Relaxed structures from a DFT study of a regular In-O bond near the interface of amorphous Al2O3 on amorphous InGaZnO4

They can include metastable forms and reference structures, such as a clean host or a free molecule. Learned potentials proposed many of the starting structures, and made any amorphous part.

A reaction's end (Al52Ga20H2In20O158Zn20), relaxed in r2SCAN:
272
Lattice="11 0 0 0 11 0 0 0 25.6374" pbc="T T T"
O 7.577 9.48 0.218
O 0.291 9.92 0.232
Ga 8.301 3.764 0.305
In 2.572 3.957 0.479
O 5.701 7.188 0.65
Zn 6.966 0.26 0.679
Zn 3.561 0.548 0.688
In 9.418 9.094 1.043
Ga 5.692 5.303 1.066
O 8.958 5.346 1.086
In 3.575 7.513 1.084
O 1.391 7.724 1.139
O 5.849 3.24 1.161
In 10.944 6.151 1.179
O 3.838 5.386 1.31
O 3.089 2.22 1.631
O 9.096 2.678 1.593
Zn 0 2.904 1.636
O 3.351 9.81 1.582
O 0.417 0.98 1.728
Zn 1.473 9.651 1.841
O 0.928 4.489 2.185
O 5.826 0.297 2.34
O 8.79 10.624 2.423
O 9.645 7.558 2.538
Ga 5.795 2.13 2.559
O 6.386 5.568 2.853
Zn 8.434 5.836 2.944
Ga 10.366 0.31 3.061
O 4.274 7.702 3.096
Ga 2.84 2.044 3.426
Zn 8.858 2.899 3.492
O 0.4 9.745 3.493
In 4.266 9.884 3.483
O 1.049 6.735 3.723
O 7.163 2.111 3.8
O 4.593 2.698 3.873
Zn 4.974 4.707 3.952
Ga 1.337 4.889 3.976
Ga 10.732 8.003 3.978
O 2.897 0.367 4.11
In 7.363 10.932 4.092
O 9.352 4.574 4.242
Zn 2.863 7.14 4.309
In 6.007 7.329 4.289
O 10.102 1.484 4.448
O 1.627 3.02 4.35
O 6.02 9.395 4.446
O 3.204 5.205 4.57
O 7.91 6.91 4.975
Zn 1.611 10.233 5.038
O 2.955 8.862 5.148
O 8.756 10.047 5.411
Ga 5.724 2.444 5.479
O 6.172 4.258 5.504
Zn 0.135 2.967 5.66
O 10.64 8.139 5.781
O 6.588 0.904 5.908
O 0.854 4.917 5.901
In 8.259 5.008 5.935
O 5.044 6.87 6.136
In 9.757 0.537 6.405
In 2.799 4.068 6.393
O 4.167 2.366 6.572
In 8.637 8.242 6.557
Zn 0.279 6.542 6.738
O 0.78 10.752 6.707
O 9.75 2.597 7.005
In 3.857 8.332 6.97
O 1.509 2.516 7.149
Zn 2.747 0.973 7.183
O 4.138 10.451 7.307
Zn 5.645 5.434 7.364
O 9.383 6.317 7.358
O 1.722 7.686 7.621
In 6.329 10.836 7.639
O 7.419 4.442 7.771
O 7.052 8.836 7.805
Ga 0.801 9.309 7.876
O 4.01 4.538 8.03
O 8.423 0.412 8.061
In 8.112 2.554 8.434
Ga 4.473 2.739 8.524
O 6.129 1.885 8.619
O 10.127 9.048 8.673
In 0.31 2.909 8.828
Zn 8.539 5.519 8.985
O 3.385 1.27 9.149
O 4.188 8.397 9.063
Ga 3.851 10.341 9.228
O 5.913 6.153 9.252
O 1.986 9.803 9.268
O 10.959 1.046 9.642
O 9.464 3.796 9.567
Zn 2.249 7.684 9.603
In 6.281 8.183 9.66
O 5.701 10.42 9.807
In 9.323 10.846 9.857
O 1.721 3.894 9.957
O 8.31 7.003 10.226
Ga 9.95 7.887 10.178
O 4.623 3.441 10.348
Ga 4.686 5.303 10.309
O 0.489 6.973 10.447
Zn 6.143 1.281 10.536
Zn 1.321 0.023 10.637
O 8.111 1.468 10.579
O 3.195 6.428 10.742
Ga 2.938 2.928 11.043
O 9.405 9.325 11.316
In 9.168 2.938 11.563
In 1.293 5.314 11.559
O 2.269 1.375 11.697
H 0.653 10.144 11.767
Zn 7.471 6.257 11.948
O 3.398 9.362 11.851
O 5.419 5.92 12.01
Ga 4.208 7.507 11.989
O 5.898 8.47 11.965
O 5.287 1.203 12.235
O 10.948 3.652 12.167
O 2.882 4.158 12.435
O 8.131 4.528 12.399
Zn 5.029 10.319 12.368
H 10.174 0.256 12.491
O 10.267 1.139 12.876
Ga 1.202 1.317 13.149
Ga 9.75 8.818 13.08
O 8.277 7.647 13.27
Ga 2.236 9.15 13.309
Zn 4.356 4.822 13.4
O 0.517 8.249 13.448
O 3.209 7.337 13.496
O 0.651 5.558 13.637
Ga 5.975 1.997 13.7
O 7.84 2.153 13.81
Ga 6.681 8.414 13.771
Al 0.008 3.976 13.908
O 5.9 3.803 13.991
O 1.581 10.781 14.029
Al 7.773 4.039 14.06
O 6.274 10.176 14.077
O 1.015 2.615 14.374
O 9.492 9.934 14.524
Al 0.672 6.936 14.647
O 9.49 3.84 14.839
In 9.295 1.056 14.908
O 7.466 5.544 15.046
O 3.114 9.199 15.109
O 5.737 7.592 15.222
O 4.138 5.674 15.318
Al 3.644 7.487 15.306
O 5.341 1.434 15.392
O 10.209 7.204 15.581
Al 6.191 10.904 15.684
Al 5.831 5.679 15.83
O 1.983 6.746 15.762
Al 1.996 10.405 15.75
O 3.084 3.391 15.863
Al 8.644 6.469 16.045
Al 9.838 8.955 15.988
Al 1.413 2.532 16.143
Al 2.495 5.044 16.128
O 7.835 0.249 16.27
O 2.252 1.006 16.347
O 8.201 8.238 16.34
Al 4.606 2.737 16.436
O 0.704 4.261 16.368
O 0.441 9.66 16.399
O 10.544 1.873 16.452
Al 9.867 3.589 16.686
O 5.75 4.088 16.78
O 5.528 9.736 16.804
Al 6.526 8.212 16.935
O 8.079 2.771 17.21
O 8.928 5.125 17.195
O 3.975 7.647 17.298
O 6.663 6.389 17.361
Al 7.295 4.286 17.617
O 2.712 10.133 17.678
Al 7.901 1.133 17.809
O 2.602 5.211 17.895
Al 4.189 9.292 17.855
O 4.297 1.915 17.953
O 1.535 2.547 18.126
Al 0.951 9.563 18.121
Al 2.628 1.042 18.183
Al 2.756 6.879 18.357
O 10.281 3.479 18.535
Al 1.14 4.321 18.535
O 1.379 7.93 18.574
O 10.196 9.078 18.634
O 6.483 0.518 18.663
Al 10.891 1.789 18.731
O 6.764 8.496 18.715
O 9.331 0.802 18.783
O 0.874 0.192 18.868
O 0.1 5.74 18.861
Al 7.207 6.777 19.144
Al 9.456 5.026 19.233
O 7.467 4.709 19.328
Al 10.692 7.417 19.293
O 8.937 6.811 19.355
Al 5.114 1.488 19.495
O 4.556 9.33 19.636
Al 9.478 10.292 19.695
Al 6.385 9.952 19.804
O 3.34 0.852 19.91
O 3.464 6.757 19.975
O 1.846 4.265 20.32
O 5.952 6.373 20.339
O 0.438 1.898 20.506
O 5.992 2.78 20.462
O 7.987 10.179 20.536
Al 0.976 0.182 20.759
Al 6.154 4.607 20.776
Al 4.855 7.748 20.759
O 5.57 0.329 20.899
O 2.055 9.735 20.858
O 9.78 4.694 20.962
Al 2.944 5.463 21.045
O 0.115 7.446 21.017
Al 3.754 10.428 20.977
O 10.436 10.373 21.125
Al 1.31 3.024 21.465
O 6.215 8.756 21.466
O 4.377 4.559 21.615
Al 6.601 1.641 21.827
Al 0.077 5.763 21.833
Al 1.666 8.156 21.784
O 3.631 8.284 22.015
O 1.854 6.281 22.173
Al 7.591 9.607 22.159
O 8.265 2.332 22.255
O 7.186 4.851 22.294
Al 8.863 4.185 22.394
O 2.697 2.453 22.485
O 1.015 0.436 22.572
O 0.474 3.995 22.649
O 3.871 10.933 22.779
Al 4.147 3.367 22.906
Al 10.611 10.23 22.904
O 6.99 0.096 23.026
O 9.06 9.072 23.015
O 5.613 2.394 23.128
O 9.798 5.929 23.11
Al 2.481 0.865 23.32
O 0.762 8.833 23.285
O 5.026 6.44 23.577
Al 4.15 7.912 23.639
Al 6.579 5.761 23.697
Al 9.286 7.453 23.774
Al 5.352 10.83 23.759
Al 8.71 1.723 23.877
O 10.001 0.534 24.204
O 9.318 3.542 24.199
O 7.581 7.161 24.193
Al 0.1 3.959 24.333
O 5.365 9.122 24.257
O 4.061 3.485 24.673
O 2.834 8.042 24.771
O 2.162 0.558 24.982
Al 5.716 2.652 25.015
Al 1.052 8.388 25.021
O 6.696 4.61 25.082
O 5.204 0.819 25.239
O 7.507 1.96 25.182
O 0.992 5.172 25.222
O 10.268 7.665 25.242
Al 6.565 8.221 25.203
O 0.594 2.596 25.339
Al 0.453 0.758 25.501

A reaction's end (Al52Ga20H2In20O158Zn20), relaxed in HSE06:
272
Lattice="11 0 0 0 11 0 0 0 25.6374" pbc="T T T"
O 7.59 9.466 0.235
O 0.263 9.907 0.242
Ga 8.296 3.737 0.312
In 2.591 3.953 0.498
Zn 6.879 0.219 0.63
O 5.704 7.191 0.627
Zn 3.566 0.534 0.673
Ga 5.698 5.312 1.075
O 8.996 5.312 1.061
In 10.965 6.126 1.135
In 3.588 7.523 1.066
O 1.397 7.703 1.104
In 9.415 9.072 1.081
O 5.87 3.223 1.176
O 3.846 5.401 1.288
O 3.077 2.207 1.625
O 9.069 2.672 1.628
Zn 10.978 2.878 1.628
O 3.35 9.782 1.565
O 0.39 0.951 1.744
Zn 1.477 9.634 1.822
O 5.737 0.288 2.245
O 0.928 4.461 2.173
O 9.689 7.504 2.52
Ga 5.824 2.082 2.559
O 8.844 10.518 2.57
O 6.41 5.572 2.857
Zn 8.465 5.764 2.917
Ga 10.411 0.279 3.135
O 4.357 7.707 3.071
Ga 2.886 2.007 3.424
In 4.334 9.884 3.429
Zn 8.856 2.812 3.546
O 0.449 9.7 3.494
O 1.133 6.702 3.685
O 7.168 1.978 3.82
O 4.636 2.656 3.882
Ga 10.797 7.939 3.942
Zn 5.044 4.669 3.991
Ga 1.388 4.857 3.951
O 2.946 0.329 4.103
O 1.677 2.986 4.348
O 9.293 4.523 4.253
Zn 2.947 7.106 4.269
In 6.079 7.351 4.299
In 7.495 10.896 4.26
O 6.094 9.414 4.387
O 10.119 1.433 4.534
O 3.248 5.163 4.554
O 7.941 6.928 5.048
Zn 1.664 10.15 5.016
O 3.038 8.82 5.126
Ga 5.743 2.376 5.512
O 6.211 4.179 5.526
Zn 0.138 2.897 5.647
O 10.696 8.08 5.729
O 8.82 10.09 5.669
O 0.867 4.87 5.853
O 6.676 0.905 6.031
In 8.263 5.018 5.952
O 5.099 6.82 6.113
In 2.804 4.002 6.336
O 4.155 2.294 6.56
In 9.844 0.502 6.723
Zn 0.332 6.505 6.703
In 8.756 8.221 6.665
O 0.91 10.715 6.728
In 3.937 8.29 6.933
Zn 2.768 0.901 7.089
O 9.757 2.583 7.085
O 1.512 2.516 7.168
O 4.22 10.378 7.306
Zn 5.648 5.379 7.384
O 9.447 6.252 7.358
O 1.822 7.635 7.584
O 7.447 4.444 7.792
O 7.069 8.8 7.819
In 6.454 10.823 7.754
Ga 0.88 9.236 7.863
O 3.992 4.478 7.978
O 8.488 0.415 8.385
In 8.088 2.576 8.527
Ga 4.404 2.709 8.527
O 10.181 8.89 8.467
O 6.075 1.905 8.65
In 0.271 3.046 8.782
Zn 8.574 5.541 9.001
O 4.23 8.313 9.044
O 3.343 1.16 9.09
Ga 3.91 10.207 9.184
O 5.925 6.093 9.289
O 1.996 9.74 9.319
O 10.98 1.09 9.46
O 9.486 3.854 9.627
Zn 2.27 7.569 9.563
In 6.31 8.129 9.637
O 5.692 10.406 9.842
O 1.662 3.915 10.024
Zn 1.677 0.505 10.065
Ga 10.012 7.939 10.066
O 8.338 7.093 10.213
In 9.401 0.208 10.403
O 4.506 3.422 10.369
Ga 4.703 5.282 10.372
O 0.494 6.932 10.393
Zn 6.053 1.337 10.56
O 7.99 1.749 10.637
O 3.214 6.407 10.774
Ga 2.852 3.024 11.185
O 9.84 9.376 11.263
In 1.201 5.346 11.615
O 2.161 1.405 11.668
In 9.183 3.065 11.681
O 3.369 9.347 11.853
H 7.567 10.216 11.853
O 5.428 5.926 12.037
Zn 7.513 6.357 11.964
Ga 4.214 7.51 11.988
O 5.882 8.471 11.985
H 7.668 10.843 12.247
O 5.223 1.224 12.271
O 10.974 3.688 12.292
Zn 4.966 10.334 12.397
O 10.088 1.037 12.527
O 2.825 4.236 12.54
O 8.109 4.631 12.451
Ga 0.897 1.247 12.974
Ga 9.803 8.935 13.067
O 8.28 7.811 13.211
Ga 2.267 9.104 13.329
Zn 4.347 4.892 13.44
O 0.529 8.271 13.438
O 3.253 7.351 13.523
O 0.575 5.619 13.648
Ga 5.932 2.035 13.715
O 7.792 2.192 13.774
Ga 6.66 8.454 13.796
O 1.488 10.747 13.884
O 5.874 3.838 14.031
Al 0.059 4.001 14.09
Al 7.736 4.084 14.081
O 6.184 10.189 14.115
O 0.87 2.432 14.335
O 9.495 9.988 14.539
Al 0.625 6.979 14.665
In 9.299 1.1 14.768
O 9.418 3.817 14.85
O 7.45 5.596 15.062
O 3.061 9.229 15.114
O 5.721 7.611 15.244
Al 3.617 7.508 15.335
O 5.318 1.469 15.402
O 4.112 5.696 15.355
O 10.169 7.255 15.603
Al 1.896 10.444 15.631
Al 6.163 10.941 15.706
O 3.051 3.39 15.815
Al 5.812 5.707 15.842
O 1.954 6.766 15.755
O 0.662 4.254 16.03
Al 9.801 9.003 16.002
Al 1.378 2.507 16.072
Al 2.439 5.041 16.081
Al 8.611 6.513 16.083
O 7.82 0.32 16.217
O 2.217 0.99 16.31
O 8.166 8.286 16.346
Al 4.579 2.775 16.426
O 0.422 9.684 16.377
O 10.491 1.875 16.464
Al 9.79 3.573 16.67
O 5.726 4.121 16.796
O 5.506 9.757 16.819
Al 6.497 8.234 16.944
O 8.056 2.819 17.244
O 8.923 5.151 17.202
O 3.94 7.663 17.294
O 6.668 6.406 17.368
Al 7.271 4.335 17.63
O 2.7 10.165 17.71
Al 7.891 1.159 17.774
O 4.269 1.943 17.934
O 2.496 5.204 17.852
Al 4.157 9.309 17.854
O 1.515 2.584 18.049
Al 2.611 1.051 18.146
Al 0.956 9.588 18.09
Al 2.71 6.87 18.33
O 10.31 3.522 18.493
O 6.473 0.547 18.639
O 1.357 7.948 18.554
O 10.19 9.105 18.608
Al 10.873 1.799 18.654
Al 1.143 4.303 18.659
O 6.729 8.501 18.72
O 0.851 0.217 18.836
O 9.31 0.828 18.763
O 0.114 5.75 18.91
Al 9.45 5.057 19.218
Al 7.199 6.793 19.157
O 7.458 4.754 19.336
O 8.937 6.84 19.327
Al 10.688 7.447 19.288
Al 5.102 1.518 19.471
O 4.535 9.35 19.632
Al 9.473 10.321 19.67
Al 6.365 9.976 19.792
O 3.321 0.89 19.886
O 3.451 6.739 19.937
O 1.88 4.242 20.349
O 0.447 1.931 20.448
O 5.978 2.811 20.448
O 5.941 6.394 20.352
O 7.979 10.183 20.503
Al 0.963 0.211 20.725
Al 4.836 7.77 20.736
Al 6.146 4.63 20.795
O 5.555 0.363 20.872
O 9.763 4.712 20.945
O 2.046 9.762 20.85
Al 3.736 10.473 20.941
O 0.098 7.482 21.013
Al 2.946 5.481 21.058
O 10.425 10.404 21.102
O 6.19 8.793 21.447
Al 1.3 3.002 21.486
O 4.37 4.578 21.637
Al 6.594 1.671 21.81
Al 0.051 5.784 21.813
Al 1.652 8.178 21.777
O 3.606 8.249 22
O 1.819 6.286 22.149
Al 7.584 9.622 22.128
O 8.259 2.349 22.244
O 7.184 4.862 22.303
Al 8.868 4.203 22.395
O 0.997 0.484 22.535
O 2.69 2.463 22.513
O 0.433 3.982 22.636
O 3.852 10.935 22.745
Al 4.143 3.376 22.918
Al 10.6 10.253 22.881
O 6.982 0.111 22.989
O 9.049 9.08 22.984
O 5.61 2.41 23.116
O 9.781 5.945 23.086
Al 2.463 0.858 23.314
O 0.758 8.867 23.276
O 5.037 6.459 23.584
Al 4.151 7.922 23.626
Al 6.58 5.765 23.713
Al 5.343 10.84 23.705
Al 9.283 7.47 23.76
Al 8.702 1.73 23.861
O 9.988 0.53 24.179
O 9.311 3.541 24.195
O 7.585 7.168 24.186
O 5.374 9.138 24.234
Al 0.099 3.915 24.329
O 4.067 3.486 24.683
O 2.835 8.056 24.754
O 2.14 0.528 24.97
Al 5.719 2.656 25.015
Al 1.045 8.398 25.009
O 6.692 4.614 25.099
O 5.186 0.822 25.182
O 7.502 1.956 25.168
O 1.01 5.114 25.211
O 10.268 7.667 25.225
Al 6.567 8.227 25.186
O 0.556 2.555 25.339
Al 0.434 0.735 25.509

A reaction's end (Al52Ga20H2In20O158Zn20), relaxed in HSE06:
272
Lattice="11 0 0 0 11 0 0 0 25.6374" pbc="T T T"
O 7.572 9.465 0.209
O 0.266 9.907 0.207
Ga 8.304 3.768 0.292
In 2.578 3.959 0.466
O 5.685 7.19 0.624
Zn 6.929 0.234 0.667
Zn 3.545 0.564 0.678
In 9.406 9.087 1.027
Ga 5.676 5.307 1.051
O 8.959 5.347 1.075
In 10.938 6.142 1.146
In 3.565 7.521 1.065
O 1.383 7.716 1.11
O 5.824 3.235 1.154
O 3.824 5.4 1.268
O 3.036 2.229 1.631
O 9.096 2.701 1.588
Zn 0.006 2.893 1.608
O 3.328 9.828 1.585
O 0.384 0.959 1.705
Zn 1.451 9.658 1.812
O 0.905 4.498 2.176
O 5.799 0.312 2.318
O 8.784 10.597 2.427
O 9.649 7.557 2.504
Ga 5.801 2.134 2.558
O 6.357 5.575 2.837
Zn 8.424 5.834 2.931
Ga 10.346 0.305 3.058
O 4.249 7.712 3.066
Ga 2.819 2.052 3.432
Zn 8.851 2.891 3.489
O 0.396 9.748 3.477
In 4.236 9.9 3.473
O 1.051 6.748 3.709
O 7.168 2.086 3.786
O 4.58 2.697 3.857
Ga 10.729 8.005 3.939
Zn 4.972 4.7 3.963
Ga 1.341 4.907 3.955
O 2.876 0.38 4.129
In 7.336 10.934 4.079
In 5.978 7.338 4.247
O 9.306 4.572 4.255
Zn 2.86 7.148 4.295
O 10.111 1.484 4.446
O 1.615 3.045 4.352
O 6.01 9.386 4.358
O 3.196 5.211 4.562
O 7.868 6.917 4.934
Zn 1.584 10.206 5.041
O 2.962 8.867 5.138
O 8.727 10.11 5.419
Ga 5.65 2.445 5.486
O 6.159 4.231 5.505
Zn 0.098 3.029 5.647
O 10.586 8.169 5.729
O 6.422 0.859 5.843
O 0.845 4.973 5.888
In 8.212 5.035 5.924
O 5.027 6.871 6.099
In 9.743 0.579 6.417
In 2.762 4.125 6.395
In 8.573 8.276 6.486
O 4.086 2.409 6.569
Zn 0.24 6.607 6.712
O 0.773 10.77 6.729
In 3.892 8.357 6.941
O 9.712 2.644 6.995
Zn 2.696 1.009 7.1
O 1.455 2.588 7.164
O 9.331 6.375 7.301
O 4.062 10.476 7.294
Zn 5.637 5.497 7.401
O 1.714 7.739 7.621
In 6.284 10.891 7.629
O 6.933 8.869 7.671
O 7.404 4.503 7.778
Ga 0.798 9.343 7.934
O 8.361 0.501 8.013
O 3.994 4.581 8.015
In 8.064 2.61 8.442
Ga 4.388 2.78 8.52
O 6.051 1.941 8.578
O 10.148 9.067 8.716
In 0.226 2.995 8.795
Zn 8.547 5.623 8.969
O 4.188 8.399 9.027
O 3.236 1.301 9.114
Ga 3.797 10.305 9.186
O 5.99 6.257 9.291
O 1.937 9.848 9.364
O 9.447 3.874 9.547
Zn 2.307 7.617 9.578
O 10.774 1.12 9.656
In 6.38 8.325 9.656
O 5.547 10.52 9.792
In 9.142 10.806 9.868
O 1.663 3.878 10.006
Zn 1.513 0.555 10.153
H 7.789 9.623 10.223
O 4.583 3.476 10.345
Ga 4.786 5.346 10.339
O 8.479 7.034 10.308
Ga 10.083 7.975 10.275
Zn 6.095 1.334 10.525
O 8.05 1.605 10.531
O 0.582 6.956 10.461
O 3.276 6.419 10.761
Ga 2.921 3.008 11.111
In 9.183 2.987 11.518
O 10.043 9.456 11.475
In 1.28 5.323 11.602
O 2.231 1.406 11.7
O 3.386 9.323 11.898
O 5.496 5.918 12.036
Zn 7.575 6.283 11.96
Ga 4.258 7.505 12.001
O 5.899 8.492 11.997
O 10.95 3.626 12.201
O 5.29 1.215 12.26
H 10.156 0.18 12.434
O 8.168 4.531 12.433
Zn 5.018 10.328 12.351
O 2.88 4.203 12.495
O 10.298 1.039 12.857
Ga 1.188 1.277 13.166
O 8.313 7.731 13.249
Ga 9.851 8.815 13.191
Zn 4.409 4.85 13.413
Ga 2.326 9.046 13.391
O 3.314 7.289 13.541
O 0.605 8.209 13.545
Ga 6.006 1.981 13.725
O 0.622 5.542 13.672
O 7.867 2.13 13.835
Ga 6.7 8.435 13.782
Al 0.013 3.945 13.938
O 5.935 3.789 14.014
O 1.613 10.719 13.98
Al 7.805 4.019 14.079
O 6.285 10.185 14.1
O 1.021 2.577 14.386
O 9.542 9.912 14.634
Al 0.683 6.888 14.725
In 9.302 1.02 14.919
O 9.505 3.81 14.872
O 7.509 5.531 15.064
O 5.776 7.574 15.239
O 3.145 9.164 15.155
O 5.359 1.421 15.409
O 4.183 5.64 15.365
Al 3.699 7.448 15.35
O 10.225 7.181 15.655
Al 2.005 10.378 15.734
Al 6.203 10.893 15.707
Al 5.877 5.641 15.843
O 2.029 6.7 15.788
O 3.105 3.356 15.878
Al 8.648 6.453 16.106
Al 9.868 8.929 16.103
Al 1.427 2.503 16.156
Al 2.537 5.005 16.155
O 7.839 0.247 16.287
O 2.26 0.971 16.339
O 0.73 4.231 16.379
O 8.219 8.218 16.388
O 0.499 9.622 16.415
O 10.555 1.843 16.457
Al 4.63 2.715 16.453
Al 9.879 3.552 16.704
O 5.782 4.056 16.799
O 5.548 9.714 16.817
Al 6.536 8.185 16.946
O 8.103 2.748 17.248
O 8.947 5.089 17.226
O 4.002 7.624 17.319
O 6.7 6.358 17.367
Al 7.316 4.257 17.644
O 2.747 10.122 17.701
Al 7.912 1.111 17.827
O 2.622 5.18 17.918
Al 4.215 9.271 17.869
O 4.311 1.888 17.961
O 1.553 2.513 18.125
Al 1.002 9.542 18.128
Al 2.65 1.012 18.184
Al 2.774 6.851 18.365
O 10.312 3.453 18.545
Al 1.149 4.291 18.535
O 1.399 7.905 18.583
O 10.206 9.051 18.578
O 6.495 0.496 18.677
Al 10.909 1.759 18.727
O 6.753 8.459 18.727
O 9.35 0.771 18.78
O 0.886 0.164 18.869
O 0.116 5.717 18.858
Al 9.473 5.009 19.228
Al 7.219 6.747 19.156
O 7.474 4.697 19.346
O 8.953 6.793 19.339
Al 10.708 7.391 19.28
Al 5.122 1.46 19.504
O 4.568 9.312 19.646
Al 9.497 10.256 19.675
Al 6.392 9.926 19.814
O 3.356 0.826 19.913
O 3.481 6.734 19.981
O 1.852 4.244 20.321
O 5.964 6.354 20.352
O 0.453 1.871 20.501
O 5.991 2.766 20.463
O 8.007 10.14 20.519
Al 0.983 0.158 20.754
Al 6.155 4.589 20.789
Al 4.869 7.731 20.764
O 2.058 9.713 20.849
O 5.586 0.313 20.907
O 9.781 4.683 20.956
Al 2.948 5.444 21.045
O 0.117 7.43 21.003
Al 3.757 10.4 20.979
O 10.449 10.336 21.106
Al 1.31 3.006 21.461
O 6.224 8.749 21.464
O 4.375 4.538 21.622
Al 6.606 1.635 21.824
Al 0.077 5.749 21.82
Al 1.665 8.139 21.774
O 3.635 8.28 22.005
Al 7.598 9.602 22.15
O 8.262 2.33 22.25
O 1.852 6.269 22.158
O 7.185 4.837 22.302
Al 8.865 4.183 22.392
O 2.688 2.434 22.487
O 1.011 0.411 22.561
O 0.47 3.981 22.636
O 3.867 10.924 22.769
Al 4.144 3.339 22.901
Al 10.609 10.211 22.89
O 7.005 0.093 23.018
O 9.062 9.06 23.002
O 5.606 2.368 23.125
O 9.797 5.92 23.093
Al 2.472 0.843 23.312
O 0.757 8.814 23.27
O 5.036 6.456 23.559
Al 4.154 7.923 23.631
Al 6.576 5.757 23.696
Al 5.356 10.84 23.736
Al 9.287 7.443 23.76
Al 8.697 1.715 23.868
O 9.989 0.525 24.177
O 9.314 3.538 24.189
O 7.584 7.155 24.18
O 5.372 9.131 24.237
Al 0.097 3.934 24.319
O 4.059 3.471 24.663
O 2.836 8.05 24.759
O 2.146 0.542 24.97
Al 5.714 2.642 25.014
Al 1.045 8.383 25.006
O 6.689 4.613 25.086
O 5.196 0.812 25.224
O 7.501 1.961 25.175
O 0.99 5.136 25.215
O 10.264 7.655 25.225
Al 6.56 8.214 25.18
O 0.576 2.572 25.317
Al 0.434 0.744 25.481
